Relaxed crystal structures

Ba3AgAu (Pnma), relaxed in r2SCAN+rVV10:
{"group": "Pnma", "cell": {"a": 13, "b": 4.745, "c": 12.794}, "sites": [["Ba", "4c", 0.0473, 0.25, 0.1339], ["Ba", "4c", 0.2301, 0.25, 0.8033], ["Ba", "4c", 0.3898, 0.25, 0.06], ["Ag", "4c", 0.3032, 0.25, 0.5067], ["Au", "4c", 0.4919, 0.25, 0.8117]]}

K2BaAu4 (R-3m), relaxed in r2SCAN+rVV10:
{"group": "R-3m", "cell": {"a": 4.78, "c": 36.932}, "sites": [["Ba", "3a", 0, 0, 0], ["K", "6c", 0, 0, 0.1097], ["Au", "6c", 0, 0, 0.2779], ["Au", "6c", 0, 0, 0.3885]]}

K2Ba3Ag18 (R-3m), relaxed in r2SCAN+rVV10:
{"group": "R-3m", "cell": {"a": 5.729, "c": 57.713}, "sites": [["Ba", "3a", 0, 0, 0], ["Ba", "6c", 0, 0, 0.0816], ["K", "6c", 0, 0, 0.1555], ["Ag", "6c", 0, 0, 0.3334], ["Ag", "6c", 0, 0, 0.2535], ["Ag", "6c", 0, 0, 0.4132], ["Ag", "18h", 0.5001, 0.4999, 0.04], ["Ag", "18h", 0.4999, 0.5001, 0.1199]]}

K2Ba3Ag18 (P6/mmm), relaxed in r2SCAN+rVV10:
{"group": "P6/mmm", "cell": {"a": 5.697, "c": 22.653}, "sites": [["Ba", "1a", 0, 0, 0], ["Ba", "2e", 0, 0, 0.2091], ["K", "2e", 0, 0, 0.3996], ["Ag", "2c", "1/3", "2/3", 0], ["Ag", "4h", "1/3", "2/3", 0.2043], ["Ag", "6i", 0.5, 0, 0.1024], ["Ag", "6i", 0.5, 0, 0.3067]]}

Cs2Ba3Ag18 (R-3m), relaxed in r2SCAN+rVV10:
{"group": "R-3m", "cell": {"a": 5.749, "c": 60.916}, "sites": [["Ba", "3a", 0, 0, 0], ["Ba", "6c", 0, 0, 0.0767], ["Cs", "6c", 0, 0, 0.1509], ["Ag", "6c", 0, 0, 0.3333], ["Ag", "6c", 0, 0, 0.258], ["Ag", "6c", 0, 0, 0.4087], ["Ag", "18h", 0.5, 0.5, 0.0378], ["Ag", "18h", 0.5, 0.5, 0.1131]]}

Rb2Ba3Ag18 (R-3m), relaxed in r2SCAN+rVV10:
{"group": "R-3m", "cell": {"a": 5.739, "c": 58.924}, "sites": [["Ba", "3a", 0, 0, 0], ["Ba", "6c", 0, 0, 0.0797], ["Rb", "6c", 0, 0, 0.1541], ["Ag", "6c", 0, 0, 0.3334], ["Ag", "6c", 0, 0, 0.2553], ["Ag", "6c", 0, 0, 0.4114], ["Ag", "18h", 0.5001, 0.4999, 0.0391], ["Ag", "18h", 0.5, 0.5, 0.1172]]}

Rb2Ba3Au18 (R-3m), relaxed in r2SCAN+rVV10:
{"group": "R-3m", "cell": {"a": 5.683, "c": 57.949}, "sites": [["Ba", "3a", 0, 0, 0], ["Ba", "6c", 0, 0, 0.081], ["Rb", "6c", 0, 0, 0.1554], ["Au", "6c", 0, 0, 0.3334], ["Au", "6c", 0, 0, 0.2539], ["Au", "6c", 0, 0, 0.4127], ["Au", "18h", 0.5001, 0.4999, 0.0397], ["Au", "18h", 0.4998, 0.5002, 0.1195]]}

Cs2Ba3Au18 (R-3m), relaxed in r2SCAN+rVV10:
{"group": "R-3m", "cell": {"a": 5.692, "c": 59.624}, "sites": [["Ba", "3a", 0, 0, 0], ["Ba", "6c", 0, 0, 0.0784], ["Cs", "6c", 0, 0, 0.1529], ["Au", "6c", 0, 0, 0.3333], ["Au", "6c", 0, 0, 0.2562], ["Au", "6c", 0, 0, 0.4104], ["Au", "18h", 0.5, 0.5, 0.0385], ["Au", "18h", 0.4999, 0.5001, 0.116]]}

Cs2Ba3Ag3Au15 (R3m), relaxed in r2SCAN+rVV10:
{"group": "R3m", "cell": {"a": 5.707, "c": 60.136}, "sites": [["Ba", "3a", 0, 0, 0], ["Ba", "3a", 0, 0, 0.0753], ["Ba", "3a", 0, 0, 0.923], ["Cs", "3a", 0, 0, 0.1541], ["Cs", "3a", 0, 0, 0.8499], ["Au", "3a", 0, 0, 0.3336], ["Au", "3a", 0, 0, 0.6669], ["Au", "3a", 0, 0, 0.2573], ["Au", "3a", 0, 0, 0.4105], ["Au", "3a", 0, 0, 0.5907], ["Au", "3a", 0, 0, 0.7438], ["Au", "9b", 0.5, 0.5, 0.0384], ["Au", "9b", 0.5, 0.5, 0.9621], ["Au", "9b", 0.5001, 0.4999, 0.8855], ["Ag", "9b", 0.5, 0.5, 0.115]]}

Cs2Ba4Ag20Au3 (R3m), relaxed in r2SCAN+rVV10:
{"group": "R3m", "cell": {"a": 5.741, "c": 73.876}, "sites": [["Ba", "3a", 0, 0, 0.0312], ["Ba", "3a", 0, 0, 0.9689], ["Ba", "3a", 0, 0, 0.0965], ["Ba", "3a", 0, 0, 0.9054], ["Cs", "3a", 0, 0, 0.1538], ["Cs", "3a", 0, 0, 0.8437], ["Ag", "3a", 0, 0, 0.3021], ["Ag", "3a", 0, 0, 0.3644], ["Ag", "3a", 0, 0, 0.2399], ["Ag", "3a", 0, 0, 0.4262], ["Ag", "3a", 0, 0, 0.6354], ["Ag", "3a", 0, 0, 0.6977], ["Ag", "3a", 0, 0, 0.5733], ["Ag", "3a", 0, 0, 0.7596], ["Ag", "9b", 0.5, 0.5, -0.0001], ["Ag", "9b", 0.5001, 0.4999, 0.0622], ["Ag", "9b", 0.4999, 0.5001, 0.9376], ["Ag", "9b", 0.5001, 0.4999, 0.8754], ["Au", "9b", 0.4998, 0.5002, 0.1244]]}

Cs2Ba4Ag2Au21 (C2/m), relaxed in r2SCAN+rVV10:
{"group": "C2/m", "cell": {"a": 9.93, "b": 5.713, "c": 24.601, "beta": 97.21}, "sites": [["Ba", "4i", 0.0302, 0, 0.0933], ["Ba", "4i", 0.0898, 0, 0.2809], ["Cs", "4i", 0.1533, 0, 0.4653], ["Au", "4i", 0.3633, 0, 0.0936], ["Au", "4i", 0.6973, 0, 0.0936], ["Au", "4i", 0.425, 0, 0.2813], ["Au", "4i", 0.7549, 0, 0.2813], ["Au", "2b", 0, 0.5, 0], ["Au", "4e", 0.25, 0.25, 0], ["Au", "4i", 0.5601, 0, 0.1869], ["Au", "8j", 0.3103, 0.2501, 0.1873], ["Ag", "4i", 0.6203, 0, 0.3754], ["Au", "8j", 0.3716, 0.251, 0.3752]]}

Cs2Ba4Ag2Au21 (C2/m), relaxed in r2SCAN:
{"group": "C2/m", "cell": {"a": 10.009, "b": 5.763, "c": 25.015, "beta": 97.05}, "sites": [["Ba", "4i", 0.0294, 0, 0.0921], ["Ba", "4i", 0.0876, 0, 0.2774], ["Cs", "4i", 0.1515, 0, 0.4604], ["Au", "4i", 0.3625, 0, 0.0922], ["Au", "4i", 0.6965, 0, 0.0922], ["Au", "4i", 0.4225, 0, 0.2773], ["Au", "4i", 0.7526, 0, 0.2772], ["Au", "2b", 0, 0.5, 0], ["Au", "4e", 0.25, 0.25, 0], ["Au", "4i", 0.5585, 0, 0.1843], ["Au", "8j", 0.3087, 0.2501, 0.1846], ["Ag", "4i", 0.6176, 0, 0.3699], ["Au", "8j", 0.3691, 0.2516, 0.3699]]}

Cs2Ba4Ag2Au21 (R-3m), relaxed in r2SCAN+rVV10:
{"group": "R-3m", "cell": {"a": 5.705, "c": 73.19}, "sites": [["Ba", "6c", 0, 0, 0.0313], ["Ba", "6c", 0, 0, 0.0949], ["Cs", "6c", 0, 0, 0.1556], ["Ag", "6c", 0, 0, 0.302], ["Au", "6c", 0, 0, 0.3646], ["Au", "6c", 0, 0, 0.2394], ["Au", "6c", 0, 0, 0.4274], ["Au", "9e", 0.5, 0, 0], ["Au", "18h", 0.5002, 0.4998, 0.0626], ["Au", "18h", 0.4999, 0.5001, 0.1256]]}
